Relaxed structures from a DFT study of Tl on In's site at the coherent twin boundary on (111) in InAs (F-43m)

They can include metastable forms and reference structures, such as a clean host or a free molecule. Learned potentials proposed many of the starting structures, and made any amorphous part.

A guest at one site (As120In119Tl), relaxed in r2SCAN:
240
Lattice="12.9594 -7.4821 0 0 14.9643 0 0 0 35.287" pbc="T T T"
As 6.48 -3.741 2.637
As 10.8 -3.74 2.637
As 4.321 0 2.637
As 8.64 0 2.638
As 2.16 3.742 2.638
As 6.48 3.742 2.637
As 10.799 3.741 2.638
As 0 7.483 2.637
As 4.32 7.483 2.638
As 8.639 7.483 2.637
As 2.161 11.223 2.637
As 0 0 2.688
In 8.64 -4.987 3.519
In 2.168 -1.251 3.529
In 6.481 -1.247 3.519
In 10.8 -1.246 3.519
In 0 2.503 3.529
In 4.321 2.495 3.518
In 8.64 2.494 3.519
In 2.161 6.236 3.519
In 6.48 6.236 3.519
In 10.792 6.232 3.529
In 0.001 9.977 3.518
In 4.321 9.977 3.519
As 8.64 -4.987 6.163
As 2.164 -1.249 6.172
As 6.481 -1.247 6.163
As 10.8 -1.246 6.164
As 0 2.499 6.172
As 4.32 2.494 6.163
As 8.639 2.495 6.164
As 2.16 6.236 6.163
As 6.48 6.235 6.164
As 10.796 6.234 6.172
As 0.001 9.977 6.163
As 4.321 9.977 6.163
In 8.641 -2.493 7.05
In 6.48 1.247 7.05
In 10.8 1.249 7.05
In 4.32 4.989 7.05
In 2.161 8.731 7.05
In 6.481 8.729 7.05
In 10.8 -6.234 7.052
In 4.324 -2.495 7.055
In 2.161 1.248 7.052
In 0.001 4.993 7.055
In 8.637 4.987 7.055
In 0.001 12.47 7.052
As 10.8 -6.235 9.706
As 4.321 -2.495 9.708
As 8.64 -2.494 9.704
As 2.16 1.247 9.705
As 6.48 1.247 9.704
As 10.8 1.248 9.704
As 0 4.99 9.708
As 4.32 4.988 9.704
As 8.639 4.988 9.708
As 2.16 8.73 9.704
As 6.48 8.729 9.704
As 0 12.47 9.705
In 8.639 -4.988 10.585
In 2.16 -1.247 10.585
In 6.481 -1.247 10.585
In 10.799 -1.246 10.585
In 0 2.494 10.585
In 4.32 2.494 10.585
In 8.639 2.493 10.585
In 2.161 6.236 10.585
In 6.478 6.235 10.585
In 10.799 6.235 10.585
In 0 9.976 10.585
In 4.32 9.975 10.585
As 8.64 -4.988 13.229
As 2.16 -1.247 13.229
As 6.481 -1.247 13.229
As 10.8 -1.247 13.229
As 0.001 2.494 13.229
As 4.321 2.494 13.229
As 8.64 2.494 13.229
As 2.161 6.236 13.229
As 6.48 6.236 13.229
As 10.8 6.235 13.229
As 0 9.976 13.229
As 4.32 9.976 13.229
In 6.48 -3.741 14.109
In 10.8 -3.741 14.109
In 0 0 14.109
In 4.32 0 14.109
In 8.64 0 14.11
In 2.16 3.741 14.109
In 6.48 3.741 14.109
In 10.8 3.741 14.109
In 0 7.482 14.109
In 4.32 7.482 14.11
In 8.64 7.482 14.109
In 2.16 11.223 14.109
As 6.48 -3.741 16.754
As 10.8 -3.741 16.754
As 0 0 16.754
As 4.32 0 16.754
As 8.64 0 16.755
As 2.16 3.741 16.754
As 6.48 3.741 16.754
As 10.8 3.741 16.754
As 0 7.482 16.754
As 4.32 7.482 16.755
As 8.64 7.482 16.754
As 2.16 11.223 16.754
In 10.799 -6.235 17.635
In 4.32 -2.494 17.635
In 8.639 -2.495 17.635
In 2.16 1.247 17.635
In 6.479 1.247 17.635
In 10.8 1.247 17.635
In 0 4.988 17.635
In 4.32 4.988 17.635
In 8.64 4.988 17.635
In 2.16 8.729 17.635
In 6.48 8.729 17.635
In 0 12.47 17.635
As 10.799 -6.235 20.28
As 4.32 -2.494 20.28
As 8.639 -2.495 20.28
As 2.16 1.247 20.28
As 6.48 1.247 20.279
As 10.8 1.247 20.279
As 0 4.988 20.28
As 4.32 4.987 20.279
As 8.64 4.988 20.28
As 2.16 8.729 20.279
As 6.48 8.729 20.28
As 0 12.47 20.28
In 8.639 -4.989 21.16
In 2.159 -1.248 21.16
In 6.479 -1.247 21.159
In 10.799 -1.248 21.159
In 0 2.493 21.16
In 4.319 2.493 21.16
In 8.639 2.493 21.159
In 2.16 6.234 21.159
In 6.479 6.235 21.159
In 10.799 6.234 21.16
In 0 9.976 21.16
In 4.319 9.975 21.159
As 8.639 -4.989 23.804
As 2.16 -1.248 23.804
As 6.48 -1.247 23.803
As 10.799 -1.248 23.803
As 0 2.493 23.804
As 4.32 2.494 23.804
As 8.64 2.493 23.803
As 2.16 6.234 23.803
As 6.479 6.235 23.803
As 10.799 6.235 23.804
As 0 9.975 23.804
As 4.319 9.975 23.803
In 6.478 -3.741 24.688
In 10.799 -3.742 24.69
In 0 -0.001 24.69
In 4.319 -0.001 24.689
In 8.639 -0.001 24.691
In 2.159 3.74 24.689
In 6.48 3.741 24.688
In 10.799 3.74 24.689
In -0.001 7.48 24.688
In 4.319 7.481 24.69
In 8.639 7.481 24.69
In 2.159 11.222 24.689
As 6.477 -3.74 27.342
As 10.799 -3.742 27.343
As 0 0 27.344
As 4.32 0 27.343
As 8.64 0 27.345
As 2.16 3.74 27.343
As 6.483 3.743 27.341
As 10.8 3.741 27.343
As 0 7.478 27.341
As 4.32 7.482 27.345
As 8.64 7.482 27.343
As 2.159 11.223 27.343
In 8.637 -4.986 28.219
In 2.161 -1.247 28.224
In 6.48 -1.246 28.224
In 10.8 -1.248 28.225
In 0.001 2.494 28.224
In 4.324 2.496 28.219
In 8.641 2.494 28.224
In 2.161 6.234 28.224
In 6.481 6.236 28.225
In 10.8 6.235 28.224
In 0.001 9.972 28.219
In 4.319 9.976 28.224
As 8.633 -4.985 30.862
As 2.16 -1.247 30.868
As 6.478 -1.246 30.869
As 10.799 -1.249 30.869
As 0 2.494 30.868
As 4.326 2.497 30.862
As 8.641 2.495 30.869
As 2.16 6.233 30.869
As 6.481 6.236 30.869
As 10.8 6.235 30.868
As 0 9.968 30.862
As 4.318 9.977 30.869
In 10.793 -6.231 31.739
In 8.638 -2.493 31.75
In 6.482 1.248 31.75
In 10.8 1.245 31.749
In 2.166 1.251 31.738
In 4.322 4.989 31.749
In 2.16 8.727 31.749
In 6.478 8.73 31.749
In 0 12.463 31.738
In 4.32 -2.494 31.751
In 0.001 4.987 31.751
In 8.641 4.988 31.751
As 10.759 -6.212 34.38
As 4.319 -2.493 34.397
As 8.633 -2.489 34.395
As 10.799 1.239 34.395
As 2.201 1.271 34.379
As 6.487 1.25 34.395
As 0 4.987 34.397
As 4.326 4.993 34.395
As 8.641 4.989 34.397
As 2.161 8.721 34.395
As 6.472 8.733 34.395
As 0 12.423 34.379
In 6.478 -3.74 35.279
In 10.794 -3.73 35.279
Tl 0.002 0 35.278
In 4.333 0 35.279
In 8.64 0.001 35.279
In 6.482 3.743 35.279
In 10.793 3.731 35.279
In 2.166 3.752 35.279
In 0 7.48 35.279
In 4.32 7.482 35.279
In 8.628 7.483 35.279
In 2.167 11.213 35.279
